Relaxed surfaces of Cu8TeAs15O48 (C2)

Miller indices refer to the conventional cell with roughly a = 9.8 Å, b = 16.4 Å, c = 9.1 Å, beta = 95.3°. A slab's termination, or an adsorbate's site, needn't be the most stable one. Unless it was free, the lattice is the bulk crystal's, which may come from another functional.

A (001) slab (15 As, 8 Cu, 48 O and 1 Te atoms, net moment 7 μB), relaxed in r2SCAN with the first 28 atoms held:
72
Lattice="9.5744 0 0 -4.7872 8.3883 0 0 0 23.3328" pbc="T T F"
O 1.444 2.417 10.321
O 6.231 2.422 10.324
O -0.946 6.606 10.325
O 3.835 6.621 10.327
O 3.863 1.31 10.387
O 8.649 1.296 10.39
O -0.718 3.975 10.357
O 4.074 3.987 10.353
O 1.475 5.498 10.384
O 6.248 5.51 10.384
O -3.102 8.173 10.35
O 1.667 8.18 10.357
Cu 2.404 4.2 11.571
Cu 7.099 4.177 11.56
Cu 4.743 8.334 11.561
Cu -0.027 8.384 11.578
O -1.601 2.865 12.813
O 3.256 2.89 12.848
O 0.673 4.483 12.839
O -3.932 7.084 12.837
O 0.866 7.117 12.838
O 3.078 0.192 12.861
O 7.817 0.218 12.895
O 0.943 1.718 12.872
O 5.639 1.776 12.903
O 5.437 4.415 12.875
O -1.504 5.979 12.915
O 3.28 5.978 12.909
Cu 2.432 3.96 7.898
Cu 4.813 8.15 7.888
O 5.625 1.326 8.287
O 0.822 1.405 8.262
O 3.222 2.295 8.29
O 8.04 2.384 8.345
O 0.583 3.969 8.316
O 5.218 3.959 8.289
O -1.557 5.512 8.287
O 3.216 5.613 8.264
O 5.621 6.491 8.289
O 0.855 6.577 8.343
O -1.947 8.152 8.288
O 2.969 8.169 8.317
As 7.089 1.207 9.293
As 4.778 2.534 9.279
As -0.092 5.394 9.292
As -2.395 6.731 9.278
As 2.335 1.121 9.358
As -0.095 2.58 9.364
As 4.726 5.324 9.355
As 2.29 6.784 9.366
As 2.425 1.608 13.917
As 7.131 1.571 13.876
Te 0.023 3.007 13.925
As 4.779 3.088 13.871
As 0.022 5.902 13.866
As 4.733 5.857 13.943
As 2.435 7.184 13.94
As -2.415 7.262 13.86
O 1.873 0.24 14.91
O 6.534 0.206 14.94
O -0.987 1.766 14.931
O 3.908 1.883 14.935
O 4.276 4.436 14.94
O 1.462 6.016 14.886
O -3.301 6.102 14.937
O 1.578 2.835 14.971
O 6.274 2.78 14.967
O -0.652 4.489 14.963
O -0.906 7.016 14.974
O 3.888 7.063 14.951
Cu 4.717 0.241 15.445
Cu -2.536 4.445 15.386

A (001) slab (15 As, 8 Cu, 48 O and 1 Te atoms, net moment 7 μB), relaxed in r2SCAN with the first 38 atoms held:
72
Lattice="9.5744 0 0 -4.7872 8.3883 0 0 0 23.3328" pbc="T T F"
Cu 2.432 3.96 6.648
Cu 4.813 8.15 6.638
O 5.625 1.326 7.037
O 0.822 1.405 7.012
O 3.222 2.295 7.04
O 5.218 3.959 7.039
O -1.557 5.512 7.037
O 3.216 5.613 7.014
O 5.621 6.491 7.039
O -1.947 8.152 7.038
O 8.04 2.384 7.095
O 0.583 3.969 7.066
O 0.855 6.577 7.093
O 2.969 8.169 7.067
As 7.089 1.207 8.043
As 4.778 2.534 8.029
As -0.092 5.394 8.042
As -2.395 6.731 8.028
As 2.335 1.121 8.108
As -0.095 2.58 8.114
As 4.726 5.324 8.105
As 2.29 6.784 8.116
O 3.863 1.31 9.137
O 8.649 1.296 9.14
O 1.444 2.417 9.071
O 6.231 2.422 9.074
O -0.718 3.975 9.107
O 4.074 3.987 9.103
O 1.475 5.498 9.134
O 6.248 5.51 9.134
O -0.946 6.606 9.075
O 3.835 6.621 9.077
O -3.102 8.173 9.1
O 1.667 8.18 9.107
Cu 2.404 4.2 10.321
Cu 7.099 4.177 10.31
Cu 4.743 8.334 10.311
Cu -0.027 8.384 10.328
O 3.158 0.224 11.615
O 7.809 0.167 11.617
O 0.944 1.687 11.575
O -1.614 2.86 11.569
O 3.274 2.92 11.607
O 5.549 4.421 11.619
O 0.635 4.45 11.581
O 3.273 5.897 11.605
O -3.928 7.105 11.597
O 0.838 7.112 11.587
O 5.624 1.734 11.673
O -1.542 5.961 11.69
As 7.137 1.523 12.621
As 2.445 1.623 12.644
As 4.816 3.081 12.611
As 0.002 5.87 12.617
As 2.42 7.131 12.644
As -2.398 7.278 12.615
Te 0.014 2.971 12.653
As 4.754 5.854 12.653
O 1.889 0.257 13.639
O 1.462 5.967 13.605
O 6.545 0.161 13.673
O -0.969 1.708 13.657
O 3.913 1.901 13.684
O 1.574 2.829 13.691
O 6.298 2.751 13.717
O 4.325 4.435 13.663
O -0.667 4.455 13.707
O -3.302 6.125 13.69
O -0.896 7.011 13.728
O 3.871 7.026 13.652
Cu 7.012 4.447 14.102
Cu 4.726 0.247 14.176

A (001) slab (15 As, 8 Cu, 48 O and 1 Te atoms, net moment 7 μB), relaxed in r2SCAN with the first 34 atoms held:
72
Lattice="9.5744 0 0 -4.7872 8.3883 0 0 0 23.3328" pbc="T T F"
Cu 4.717 0.241 6.638
Cu -2.536 4.445 6.697
O 6.534 0.206 7.143
O 3.908 1.883 7.148
O 1.578 2.835 7.112
O 6.274 2.78 7.116
O 4.276 4.436 7.143
O -0.652 4.489 7.12
O -3.301 6.102 7.145
O -0.906 7.016 7.109
O 3.888 7.063 7.132
O 1.873 0.24 7.173
O -0.987 1.766 7.151
O 1.462 6.016 7.197
As 4.733 5.857 8.14
As 2.435 7.184 8.143
As 2.425 1.608 8.166
As 7.131 1.571 8.207
Te 0.023 3.007 8.158
As 4.779 3.088 8.211
As 0.022 5.902 8.216
As -2.415 7.262 8.222
O 3.078 0.192 9.222
O 7.817 0.218 9.187
O 0.943 1.718 9.211
O 5.639 1.776 9.18
O 3.256 2.89 9.234
O 5.437 4.415 9.208
O 0.673 4.483 9.243
O -1.504 5.979 9.168
O 3.28 5.978 9.174
O -3.932 7.084 9.246
O 0.866 7.117 9.245
O -1.601 2.865 9.27
Cu 2.356 4.242 10.459
Cu 7.05 4.154 10.54
Cu -0.072 8.355 10.522
Cu 4.69 8.369 10.467
O 3.772 1.261 11.715
O 8.591 1.313 11.67
O 6.137 2.482 11.71
O -0.769 4.022 11.686
O 3.876 3.965 11.722
O 1.423 5.517 11.676
O 6.159 5.453 11.721
O -1.038 6.664 11.703
O -3.303 8.143 11.717
O 1.623 8.226 11.696
O 1.393 2.434 11.771
O 3.788 6.639 11.782
As 2.214 1.1 12.707
As 7.026 1.252 12.745
As -0.162 2.615 12.699
As 4.61 5.308 12.721
As -0.153 5.438 12.738
As 2.225 6.82 12.707
As 4.666 2.508 12.77
As -2.504 6.704 12.771
O 7.952 2.444 13.69
O 0.522 4.002 13.731
O -1.614 5.523 13.748
O 0.765 6.634 13.693
O 2.899 8.208 13.743
O 5.562 1.339 13.753
O 0.715 1.414 13.81
O 3.125 2.253 13.791
O 5.071 3.935 13.775
O 3.111 5.629 13.824
O 5.534 6.451 13.797
O -2.085 8.129 13.763
Cu 2.383 3.946 14.133
Cu 4.752 8.136 14.157

A (001) slab with O added as an adsorbate (15 As, 8 Cu, 49 O and 1 Te atoms, net moment 7 μB), relaxed in r2SCAN with the first 38 atoms held:
73
Lattice="9.5744 0 0 -4.7872 8.3883 0 0 0 23.3328" pbc="T T F"
Cu 2.432 3.96 6.648
Cu 4.813 8.15 6.638
O 5.625 1.326 7.037
O 0.822 1.405 7.012
O 3.222 2.295 7.04
O 5.218 3.959 7.039
O -1.557 5.512 7.037
O 3.216 5.613 7.014
O 5.621 6.491 7.039
O -1.947 8.152 7.038
O 8.04 2.384 7.095
O 0.583 3.969 7.066
O 0.855 6.577 7.093
O 2.969 8.169 7.067
As 7.089 1.207 8.043
As 4.778 2.534 8.029
As -0.092 5.394 8.042
As -2.395 6.731 8.028
As 2.335 1.121 8.108
As -0.095 2.58 8.114
As 4.726 5.324 8.105
As 2.29 6.784 8.116
O 3.863 1.31 9.137
O 8.649 1.296 9.14
O 1.444 2.417 9.071
O 6.231 2.422 9.074
O -0.718 3.975 9.107
O 4.074 3.987 9.103
O 1.475 5.498 9.134
O 6.248 5.51 9.134
O -0.946 6.606 9.075
O 3.835 6.621 9.077
O -3.102 8.173 9.1
O 1.667 8.18 9.107
Cu 2.404 4.2 10.321
Cu 7.099 4.177 10.31
Cu 4.743 8.334 10.311
Cu -0.027 8.384 10.328
O 7.813 0.131 11.604
O 3.127 0.248 11.616
O 0.925 1.729 11.591
O 5.617 1.697 11.628
O -1.623 2.845 11.552
O 0.602 4.466 11.618
O -3.94 7.108 11.566
O 0.83 7.1 11.606
O 3.253 2.952 11.661
O 5.472 4.418 11.694
O 3.252 5.839 11.666
O -1.552 5.984 11.671
As 7.149 1.494 12.589
As 4.822 2.986 12.593
As -0.038 5.875 12.643
As 4.773 5.914 12.632
As -2.395 7.295 12.606
As 2.399 1.626 12.673
Te -0.023 2.996 12.684
As 2.39 7.116 12.67
O 1.829 0.25 13.63
O 1.423 5.967 13.644
O -3.302 6.121 13.64
O 6.556 0.154 13.663
O 8.591 1.694 13.652
O 3.889 1.865 13.687
O 6.296 2.72 13.655
O 1.54 2.838 13.726
O -0.765 4.462 13.72
O -0.929 7.039 13.727
O 3.864 7.031 13.658
O 4.303 4.42 13.832
Cu 4.755 0.238 14.261
Cu 6.898 4.431 14.35
O 5.088 4.408 15.007

A (001) slab with O added as an adsorbate (15 As, 8 Cu, 49 O and 1 Te atoms, net moment 6.9 μB), relaxed in r2SCAN with the first 34 atoms held:
73
Lattice="9.5744 0 0 -4.7872 8.3883 0 0 0 23.3328" pbc="T T F"
Cu 4.717 0.241 6.638
Cu -2.536 4.445 6.697
O 6.534 0.206 7.143
O 3.908 1.883 7.148
O 1.578 2.835 7.112
O 6.274 2.78 7.116
O 4.276 4.436 7.143
O -0.652 4.489 7.12
O -3.301 6.102 7.145
O -0.906 7.016 7.109
O 3.888 7.063 7.132
O 1.873 0.24 7.173
O -0.987 1.766 7.151
O 1.462 6.016 7.197
As 4.733 5.857 8.14
As 2.435 7.184 8.143
As 2.425 1.608 8.166
As 7.131 1.571 8.207
Te 0.023 3.007 8.158
As 4.779 3.088 8.211
As 0.022 5.902 8.216
As -2.415 7.262 8.222
O 3.078 0.192 9.222
O 7.817 0.218 9.187
O 0.943 1.718 9.211
O 5.639 1.776 9.18
O 3.256 2.89 9.234
O 5.437 4.415 9.208
O 0.673 4.483 9.243
O -1.504 5.979 9.168
O 3.28 5.978 9.174
O -3.932 7.084 9.246
O 0.866 7.117 9.245
O -1.601 2.865 9.27
Cu 7.084 4.138 10.52
Cu 2.391 4.246 10.464
Cu -0.028 8.356 10.52
Cu 4.719 8.357 10.477
O 8.663 1.314 11.642
O 6.218 2.436 11.707
O 1.462 2.483 11.714
O 3.961 3.939 11.707
O -0.723 4.047 11.667
O 1.476 5.524 11.688
O 6.221 5.455 11.664
O 1.702 8.205 11.722
O 3.852 1.229 11.756
O 3.84 6.61 11.752
O -0.97 6.722 11.75
O -3.172 8.155 11.782
As 2.271 1.206 12.679
As -0.117 2.637 12.658
As 4.659 5.283 12.697
As -2.483 6.647 12.733
As 2.318 6.813 12.736
As 7.114 1.211 12.763
As 4.776 2.511 12.792
As -0.082 5.453 12.75
O 0.796 1.469 13.741
O 8.026 2.434 13.675
O 5.222 3.945 13.737
O 0.537 4.015 13.722
O -1.567 5.517 13.737
O 5.578 6.454 13.726
O 0.848 6.625 13.723
O 3.039 8.185 13.744
O 5.653 1.328 13.776
O 3.225 2.295 13.782
O 3.189 5.574 13.808
O -2.025 8.139 13.932
Cu 2.353 3.942 14.228
Cu -4.645 8.163 14.394
O -2.833 8.156 15.086

A (001) slab with O2H added as an adsorbate (15 As, 8 Cu, 1 H, 50 O and 1 Te atoms, net moment 8 μB), relaxed in r2SCAN with the first 38 atoms held:
75
Lattice="9.5744 0 0 -4.7872 8.3883 0 0 0 23.3328" pbc="T T F"
Cu 2.432 3.96 6.648
Cu 4.813 8.15 6.638
O 5.625 1.326 7.037
O 0.822 1.405 7.012
O 3.222 2.295 7.04
O 5.218 3.959 7.039
O -1.557 5.512 7.037
O 3.216 5.613 7.014
O 5.621 6.491 7.039
O -1.947 8.152 7.038
O 8.04 2.384 7.095
O 0.583 3.969 7.066
O 0.855 6.577 7.093
O 2.969 8.169 7.067
As 7.089 1.207 8.043
As 4.778 2.534 8.029
As -0.092 5.394 8.042
As -2.395 6.731 8.028
As 2.335 1.121 8.108
As -0.095 2.58 8.114
As 4.726 5.324 8.105
As 2.29 6.784 8.116
O 3.863 1.31 9.137
O 8.649 1.296 9.14
O 1.444 2.417 9.071
O 6.231 2.422 9.074
O -0.718 3.975 9.107
O 4.074 3.987 9.103
O 1.475 5.498 9.134
O 6.248 5.51 9.134
O -0.946 6.606 9.075
O 3.835 6.621 9.077
O -3.102 8.173 9.1
O 1.667 8.18 9.107
Cu 2.404 4.2 10.321
Cu 7.099 4.177 10.31
Cu 4.743 8.334 10.311
Cu -0.027 8.384 10.328
O 3.031 0.203 11.631
O 7.827 0.177 11.636
O 0.917 1.683 11.603
O -1.621 2.877 11.591
O 3.269 2.898 11.58
O 5.514 4.404 11.635
O 0.65 4.461 11.602
O 3.243 5.898 11.618
O -3.954 7.08 11.612
O 0.832 7.123 11.581
O 5.628 1.729 11.655
O -1.538 5.925 11.656
As 7.125 1.529 12.634
As 2.443 1.647 12.598
As 4.807 3.042 12.627
As -0.001 5.9 12.623
As -2.419 7.189 12.572
Te 0.003 2.999 12.674
As 4.715 5.8 12.669
As 2.418 7.153 12.658
O 1.727 0.233 13.644
O 3.896 1.781 13.625
O 1.437 6.013 13.63
O 6.54 0.171 13.666
O -0.984 1.744 13.686
O 6.259 2.74 13.729
O 1.582 2.811 13.697
O 4.248 4.383 13.66
O -0.64 4.492 13.729
O -3.319 6.071 13.682
O 3.865 6.999 13.67
O -0.947 7.078 13.663
Cu 7.052 4.417 14.183
H 1.968 0.213 14.612
Cu 4.842 0.21 14.569
O 3.891 0.239 16.15
O 2.626 0.2 16.172

A (001) slab with O2H added as an adsorbate (15 As, 8 Cu, 1 H, 50 O and 1 Te atoms, net moment 5.8 μB), relaxed in r2SCAN with the first 34 atoms held:
75
Lattice="9.5744 0 0 -4.7872 8.3883 0 0 0 23.3328" pbc="T T F"
Cu 4.717 0.241 6.638
Cu -2.536 4.445 6.697
O 6.534 0.206 7.143
O 3.908 1.883 7.148
O 1.578 2.835 7.112
O 6.274 2.78 7.116
O 4.276 4.436 7.143
O -0.652 4.489 7.12
O -3.301 6.102 7.145
O -0.906 7.016 7.109
O 3.888 7.063 7.132
O 1.873 0.24 7.173
O -0.987 1.766 7.151
O 1.462 6.016 7.197
As 4.733 5.857 8.14
As 2.435 7.184 8.143
As 2.425 1.608 8.166
As 7.131 1.571 8.207
Te 0.023 3.007 8.158
As 4.779 3.088 8.211
As 0.022 5.902 8.216
As -2.415 7.262 8.222
O 3.078 0.192 9.222
O 7.817 0.218 9.187
O 0.943 1.718 9.211
O 5.639 1.776 9.18
O 3.256 2.89 9.234
O 5.437 4.415 9.208
O 0.673 4.483 9.243
O -1.504 5.979 9.168
O 3.28 5.978 9.174
O -3.932 7.084 9.246
O 0.866 7.117 9.245
O -1.601 2.865 9.27
Cu 7.078 4.146 10.523
Cu 2.399 4.245 10.459
Cu 4.713 8.348 10.48
Cu -0.042 8.371 10.51
O 3.846 1.299 11.717
O 8.643 1.289 11.66
O 1.445 2.448 11.735
O 6.219 2.493 11.712
O -0.723 3.993 11.702
O 3.956 3.992 11.736
O 1.485 5.493 11.689
O 6.211 5.472 11.679
O -0.957 6.645 11.703
O -3.11 8.145 11.728
O 1.644 8.22 11.703
O 3.831 6.658 11.757
As 2.292 1.168 12.67
As 7.069 1.234 12.747
As -0.101 2.573 12.702
As -0.098 5.396 12.746
As 4.676 5.363 12.734
As -2.449 6.681 12.707
As 2.275 6.816 12.709
As 4.747 2.576 12.773
O 0.822 1.326 13.746
O 8.035 2.387 13.711
O 0.553 3.961 13.746
O -1.579 5.525 13.737
O 0.823 6.586 13.708
O 5.619 6.583 13.721
O -1.823 8.146 13.744
O 2.916 8.198 13.733
O 5.612 1.381 13.758
O 3.193 2.307 13.779
O 5.196 3.997 13.767
O 3.205 5.655 13.83
Cu 2.402 3.98 14.188
Cu 4.623 8.177 14.591
H -2.082 8.151 14.714
O -4.01 8.153 16.18
O -2.741 8.158 16.213

A (001) slab with O2H added as an adsorbate (15 As, 8 Cu, 1 H, 50 O and 1 Te atoms, net moment 8 μB), relaxed in r2SCAN with the first 38 atoms held:
75
Lattice="9.5744 0 0 -4.7872 8.3883 0 0 0 23.3328" pbc="T T F"
Cu 2.432 3.96 6.648
Cu 4.813 8.15 6.638
O 5.625 1.326 7.037
O 0.822 1.405 7.012
O 3.222 2.295 7.04
O 5.218 3.959 7.039
O -1.557 5.512 7.037
O 3.216 5.613 7.014
O 5.621 6.491 7.039
O -1.947 8.152 7.038
O 8.04 2.384 7.095
O 0.583 3.969 7.066
O 0.855 6.577 7.093
O 2.969 8.169 7.067
As 7.089 1.207 8.043
As 4.778 2.534 8.029
As -0.092 5.394 8.042
As -2.395 6.731 8.028
As 2.335 1.121 8.108
As -0.095 2.58 8.114
As 4.726 5.324 8.105
As 2.29 6.784 8.116
O 3.863 1.31 9.137
O 8.649 1.296 9.14
O 1.444 2.417 9.071
O 6.231 2.422 9.074
O -0.718 3.975 9.107
O 4.074 3.987 9.103
O 1.475 5.498 9.134
O 6.248 5.51 9.134
O -0.946 6.606 9.075
O 3.835 6.621 9.077
O -3.102 8.173 9.1
O 1.667 8.18 9.107
Cu 2.404 4.2 10.321
Cu 7.099 4.177 10.31
Cu 4.743 8.334 10.311
Cu -0.027 8.384 10.328
O 3.124 0.202 11.582
O 7.846 0.212 11.592
O 0.934 1.708 11.578
O -1.603 2.898 11.603
O 3.271 2.897 11.611
O 5.52 4.409 11.63
O 0.668 4.484 11.633
O 3.245 5.902 11.627
O -3.947 7.078 11.595
O 0.883 7.077 11.622
O 5.647 1.748 11.657
O -1.557 5.951 11.659
As 2.447 1.59 12.632
As 7.132 1.558 12.64
As 4.803 3.053 12.623
As -0.053 5.884 12.596
As 2.48 7.215 12.597
As -2.421 7.268 12.609
Te 0.032 2.981 12.682
As 4.755 5.815 12.664
O 1.84 0.239 13.614
O 6.561 0.156 13.631
O 3.93 1.795 13.644
O -0.974 1.735 13.684
O 1.597 2.81 13.706
O 6.271 2.751 13.737
O 4.267 4.405 13.661
O -0.628 4.489 13.733
O 1.498 5.94 13.658
O -3.303 6.087 13.68
O 3.881 7.022 13.654
O -0.887 7.062 13.671
Cu -2.521 4.433 14.176
Cu 4.736 0.306 14.564
H 1.357 6.198 14.612
O 1.023 6.773 16.172
O 0.413 7.882 16.159
